Relaxed structures from a DFT study of Sc(CH3NCH2)(N(CH3)2) adsorbed on Al/Sc-terminated Al3Sc(111)

They can include metastable forms and reference structures, such as a clean host or a free molecule. Learned potentials proposed many of the starting structures, and made any amorphous part.

A slab (Al48C4H11N2Sc17), relaxed in rev-vdW-DF2 with the first 32 atoms held:
82
Lattice="11.5808 0 0 -5.7904 10.0292 0 0 0 27.5" pbc="T T F"
Sc 0 0 6
Al 2.895 0 6
Sc 5.79 0 6
Al 8.686 0 6
Al -1.448 2.507 6
Al 1.448 2.507 6
Al 4.343 2.507 6
Al 7.238 2.507 6
Sc -2.895 5.015 6
Al 0 5.015 6
Sc 2.895 5.015 6
Al 5.79 5.015 6
Al -4.343 7.522 6
Al -1.448 7.522 6
Al 1.448 7.522 6
Al 4.343 7.522 6
Al 1.448 0.836 8.364
Al 4.343 0.836 8.364
Al 7.238 0.836 8.364
Al 10.133 0.836 8.364
Sc 0 3.343 8.364
Al 2.895 3.343 8.364
Sc 5.79 3.343 8.364
Al 8.686 3.343 8.364
Al -1.448 5.85 8.364
Al 1.448 5.85 8.364
Al 4.343 5.85 8.364
Al 7.238 5.85 8.364
Sc -2.895 8.358 8.364
Al 0 8.358 8.364
Sc 2.895 8.358 8.364
Al 5.79 8.358 8.364
Sc 2.913 1.713 10.676
Sc 8.702 1.681 10.682
Al 4.36 4.194 10.732
Sc 0.001 6.686 10.71
Sc 5.769 6.668 10.718
Al -4.403 9.195 10.718
Al -1.42 9.193 10.73
Al -0.006 1.684 10.83
Al -1.41 4.155 10.77
Al 1.42 4.18 10.752
Al 7.227 4.155 10.76
Al -2.898 6.731 10.77
Al 2.88 6.761 10.782
Al 1.456 9.218 10.849
Al 5.802 1.697 10.871
Al 4.32 9.203 10.871
Al -2.974 10.01 12.787
Sc 2.888 5.037 13.04
Al 1.443 2.596 13.127
Sc -2.887 5.001 13.067
Al 7.224 7.452 13.118
Al -1.423 2.509 13.247
Al 7.311 2.507 13.191
Al 5.769 4.942 13.226
Al -0.007 4.991 13.241
Al -1.441 7.457 13.154
Al 4.297 7.528 13.238
Al 1.451 7.552 13.248
Al 8.648 0.004 13.316
Al 4.306 2.55 13.284
Sc 5.601 0.04 13.421
Sc -5.694 9.984 13.494
C 4.559 1.526 15.19
Sc -2.933 8.962 15.221
N 4.676 0.091 15.428
H 3.575 1.934 15.508
H 5.341 2.098 15.724
N -4.894 9.785 15.655
H 1.097 1.856 15.856
H 6.727 7.682 16.03
C 0.787 0.985 16.453
H 5.241 8.45 16.549
C 6.331 8.626 16.482
H 6.454 0.155 16.623
C -0.359 9.761 16.638
H -0.248 8.663 16.696
H -0.252 1.166 16.788
H 1.422 0.948 17.366
H -4.866 8.717 17.522
H 4.941 0.095 17.564

A slab (Al48C4H11N2Sc17), relaxed in rev-vdW-DF2 with the first 32 atoms held:
82
Lattice="11.5808 0 0 -5.7904 10.0292 0 0 0 27.5" pbc="T T F"
Sc 0 0 6
Al 2.895 0 6
Sc 5.79 0 6
Al 8.686 0 6
Al -1.448 2.507 6
Al 1.448 2.507 6
Al 4.343 2.507 6
Al 7.238 2.507 6
Sc -2.895 5.015 6
Al 0 5.015 6
Sc 2.895 5.015 6
Al 5.79 5.015 6
Al -4.343 7.522 6
Al -1.448 7.522 6
Al 1.448 7.522 6
Al 4.343 7.522 6
Al 1.448 0.836 8.364
Al 4.343 0.836 8.364
Al 7.238 0.836 8.364
Al 10.133 0.836 8.364
Sc 0 3.343 8.364
Al 2.895 3.343 8.364
Sc 5.79 3.343 8.364
Al 8.686 3.343 8.364
Al -1.448 5.85 8.364
Al 1.448 5.85 8.364
Al 4.343 5.85 8.364
Al 7.238 5.85 8.364
Sc -2.895 8.358 8.364
Al 0 8.358 8.364
Sc 2.895 8.358 8.364
Al 5.79 8.358 8.364
Sc 2.904 1.666 10.693
Sc 8.673 1.666 10.742
Al -1.463 4.167 10.73
Al 1.455 4.178 10.744
Sc 0.01 6.711 10.724
Sc 5.809 6.694 10.688
Al 1.465 9.207 10.737
Al -0.007 1.717 10.767
Al 5.781 1.729 10.772
Al 4.342 4.198 10.812
Al 7.196 4.168 10.789
Al -2.899 6.73 10.779
Al -4.314 9.182 10.759
Al -1.471 9.185 10.761
Al 4.331 9.182 10.766
Al 2.902 6.722 10.854
Al -0.122 4.975 12.941
Sc 5.788 0.012 13.043
Sc 0.009 0.018 13.071
Al 1.494 2.438 13.088
Sc 8.663 5.01 13.1
Al 4.361 2.527 13.227
Al -4.319 7.55 13.247
Al -1.473 7.566 13.226
Al 4.426 7.553 13.18
Al -2.89 10.008 13.226
Al 2.88 9.97 13.235
Al 7.199 2.528 13.267
Al 10.105 2.491 13.26
Al 5.747 5.012 13.251
Sc 2.759 5.067 13.336
Al 1.433 7.561 13.283
C 1.773 6.52 15.17
Sc 0.42 3.752 15.415
N 2.082 5.117 15.415
H 0.742 6.792 15.489
H 2.477 7.191 15.693
H 3.96 5.405 16.4
C 2.998 4.879 16.541
H 9.555 2.167 16.608
H 3.23 3.801 16.611
N -0.841 3.878 16.956
H 8.654 3.573 17.232
C 9.617 3.025 17.297
H 2.566 5.216 17.503
H 0.087 5.689 17.54
C -0.75 5.032 17.833
H -1.674 5.645 17.8
H 9.702 2.63 18.329
H -0.586 4.739 18.89

A slab (Al48C4H11N2Sc17), relaxed in rev-vdW-DF2 with the first 32 atoms held:
82
Lattice="11.5808 0 0 -5.7904 10.0292 0 0 0 27.5" pbc="T T F"
Sc 0 0 6
Al 2.895 0 6
Sc 5.79 0 6
Al 8.686 0 6
Al -1.448 2.507 6
Al 1.448 2.507 6
Al 4.343 2.507 6
Al 7.238 2.507 6
Sc -2.895 5.015 6
Al 0 5.015 6
Sc 2.895 5.015 6
Al 5.79 5.015 6
Al -4.343 7.522 6
Al -1.448 7.522 6
Al 1.448 7.522 6
Al 4.343 7.522 6
Al 1.448 0.836 8.364
Al 4.343 0.836 8.364
Al 7.238 0.836 8.364
Al 10.133 0.836 8.364
Sc 0 3.343 8.364
Al 2.895 3.343 8.364
Sc 5.79 3.343 8.364
Al 8.686 3.343 8.364
Al -1.448 5.85 8.364
Al 1.448 5.85 8.364
Al 4.343 5.85 8.364
Al 7.238 5.85 8.364
Sc -2.895 8.358 8.364
Al 0 8.358 8.364
Sc 2.895 8.358 8.364
Al 5.79 8.358 8.364
Sc 2.892 1.683 10.701
Sc 8.67 1.691 10.687
Al -2.88 6.682 10.726
Sc 0.005 6.688 10.74
Al 2.872 6.705 10.74
Sc 5.762 6.688 10.722
Al -4.349 9.206 10.742
Al -0.017 1.674 10.816
Al 5.785 1.708 10.763
Al 1.401 4.148 10.772
Al -1.428 4.161 10.782
Al 4.355 4.168 10.759
Al 7.204 4.16 10.779
Al -1.49 9.17 10.772
Al 1.458 9.197 10.761
Al 4.303 9.185 10.852
Al -4.255 7.45 12.923
Sc 2.886 5.01 13.044
Al 2.925 0.048 13.104
Sc 5.774 0 13.072
Sc -2.879 5.007 13.123
Al 8.615 0.048 13.161
Al -1.43 2.487 13.24
Al 1.429 2.516 13.237
Al 4.351 2.529 13.238
Al 0.005 4.966 13.235
Al 5.76 4.971 13.216
Al 1.505 7.545 13.229
Al 7.214 2.523 13.254
Al -1.413 7.519 13.255
Al 4.316 7.494 13.299
Sc 5.812 9.89 13.329
C 5.043 8.332 15.182
Sc -3.53 8.423 15.416
N 6.088 9.322 15.425
H 5.341 7.313 15.516
H -1.968 5.542 15.739
H 4.101 8.595 15.697
H 10.619 0.786 16.3
H 8.122 4.74 16.364
C -0.012 0.254 16.493
H 0.781 1.02 16.546
C -2.719 5.551 16.55
N -3.356 6.848 16.637
H -2.181 5.285 17.484
H 5.687 9.792 17.482
H 6.481 6.113 17.63
C 7.269 6.888 17.732
H 6.757 7.867 17.784
H -3.819 6.732 18.713

A slab (Al48C4H11N2Sc17), relaxed in rev-vdW-DF2 with the first 32 atoms held:
82
Lattice="11.5808 0 0 -5.7904 10.0292 0 0 0 27.5" pbc="T T F"
Sc 0 0 6
Al 2.895 0 6
Sc 5.79 0 6
Al 8.686 0 6
Al -1.448 2.507 6
Al 1.448 2.507 6
Al 4.343 2.507 6
Al 7.238 2.507 6
Sc -2.895 5.015 6
Al 0 5.015 6
Sc 2.895 5.015 6
Al 5.79 5.015 6
Al -4.343 7.522 6
Al -1.448 7.522 6
Al 1.448 7.522 6
Al 4.343 7.522 6
Al 1.448 0.836 8.364
Al 4.343 0.836 8.364
Al 7.238 0.836 8.364
Al 10.133 0.836 8.364
Sc 0 3.343 8.364
Al 2.895 3.343 8.364
Sc 5.79 3.343 8.364
Al 8.686 3.343 8.364
Al -1.448 5.85 8.364
Al 1.448 5.85 8.364
Al 4.343 5.85 8.364
Al 7.238 5.85 8.364
Sc -2.895 8.358 8.364
Al 0 8.358 8.364
Sc 2.895 8.358 8.364
Al 5.79 8.358 8.364
Sc 2.889 1.671 10.709
Al 5.77 1.698 10.742
Sc 8.678 1.688 10.745
Al 4.311 4.17 10.727
Sc 0.002 6.694 10.706
Sc 5.781 6.706 10.676
Al 0.004 1.687 10.767
Al -1.444 4.191 10.798
Al 1.401 4.162 10.802
Al 7.221 4.166 10.784
Al -2.891 6.678 10.787
Al 2.881 6.727 10.784
Al -4.321 9.195 10.761
Al -1.491 9.163 10.77
Al 1.466 9.194 10.766
Al 4.304 9.188 10.79
Al 5.661 4.927 12.926
Sc -0.003 10.023 13.04
Al -1.323 2.499 13.122
Sc 2.881 5.019 13.112
Al -4.263 7.618 13.071
Sc -5.778 10.012 13.1
Al 4.35 2.476 13.233
Al -1.436 7.528 13.245
Al 4.307 7.542 13.244
Al 8.661 0 13.257
Al 1.463 2.505 13.277
Al 7.197 2.475 13.314
Al -0.032 4.997 13.253
Sc 8.556 4.97 13.306
Al 1.446 7.544 13.255
Al -2.88 10.027 13.255
C 7.771 3.487 15.178
Sc 6.165 6.236 15.344
N 7.872 4.923 15.384
H 8.613 2.94 15.641
H 6.831 3.064 15.592
H -1.826 4.972 16.407
C -2.869 5.317 16.526
H -2.826 6.421 16.593
H 3.744 7.807 16.602
N 4.909 6.07 16.884
H 2.829 6.393 17.187
C 3.8 6.926 17.261
H 5.802 4.215 17.374
H 8.323 4.916 17.481
H 4.043 4.282 17.646
C 4.979 4.874 17.704
H 3.898 7.286 18.306
H 5.155 5.112 18.773

A slab (Al48C4H11N2Sc17), relaxed in rev-vdW-DF2 with the first 32 atoms held:
82
Lattice="11.5808 0 0 -5.7904 10.0292 0 0 0 27.5" pbc="T T F"
Sc 0 0 6
Al 2.895 0 6
Sc 5.79 0 6
Al 8.686 0 6
Al -1.448 2.507 6
Al 1.448 2.507 6
Al 4.343 2.507 6
Al 7.238 2.507 6
Sc -2.895 5.015 6
Al 0 5.015 6
Sc 2.895 5.015 6
Al 5.79 5.015 6
Al -4.343 7.522 6
Al -1.448 7.522 6
Al 1.448 7.522 6
Al 4.343 7.522 6
Al 1.448 0.836 8.364
Al 4.343 0.836 8.364
Al 7.238 0.836 8.364
Al 10.133 0.836 8.364
Sc 0 3.343 8.364
Al 2.895 3.343 8.364
Sc 5.79 3.343 8.364
Al 8.686 3.343 8.364
Al -1.448 5.85 8.364
Al 1.448 5.85 8.364
Al 4.343 5.85 8.364
Al 7.238 5.85 8.364
Sc -2.895 8.358 8.364
Al 0 8.358 8.364
Sc 2.895 8.358 8.364
Al 5.79 8.358 8.364
Sc 2.891 1.696 10.668
Sc 8.684 1.686 10.692
Al -2.914 6.722 10.742
Sc -0.002 6.708 10.742
Sc 5.779 6.675 10.693
Al -4.421 9.194 10.725
Al -0.018 1.686 10.818
Al 5.795 1.67 10.811
Al 7.198 4.149 10.761
Al -1.419 4.175 10.768
Al 1.415 4.189 10.776
Al 4.372 4.175 10.775
Al 2.902 6.721 10.776
Al -1.432 9.187 10.751
Al 1.462 9.217 10.822
Al 4.312 9.194 10.877
Al -2.974 9.873 12.793
Sc 8.68 5.001 13.03
Al 1.41 2.618 13.107
Al 4.406 2.605 13.147
Sc 2.914 5.026 13.106
Al 1.576 7.537 13.131
Al -1.465 2.54 13.209
Al 7.246 2.503 13.241
Al 5.799 5.008 13.248
Al 7.251 7.454 13.155
Al 8.662 0.005 13.296
Al -0.027 5.037 13.26
Al -1.489 7.472 13.32
Al 4.375 7.539 13.283
Sc -0.17 9.998 13.362
Sc 0.108 0.051 13.481
Sc 2.915 1.084 15.154
C -0.976 8.495 15.194
N -1.069 9.935 15.37
N 0.891 0.337 15.589
H -1.843 7.954 15.63
H -0.065 8.075 15.66
H 0.077 2.28 15.848
H -4.285 8.357 15.87
C 0.623 1.507 16.406
C -4.444 9.277 16.451
H 6.467 0.232 16.575
C 5.378 0.425 16.575
H 5.264 1.528 16.617
H 1.58 2.006 16.79
H -3.471 9.515 16.974
H 0.075 1.261 17.334
H -5.161 9.065 17.266
H -0.832 10.015 17.503
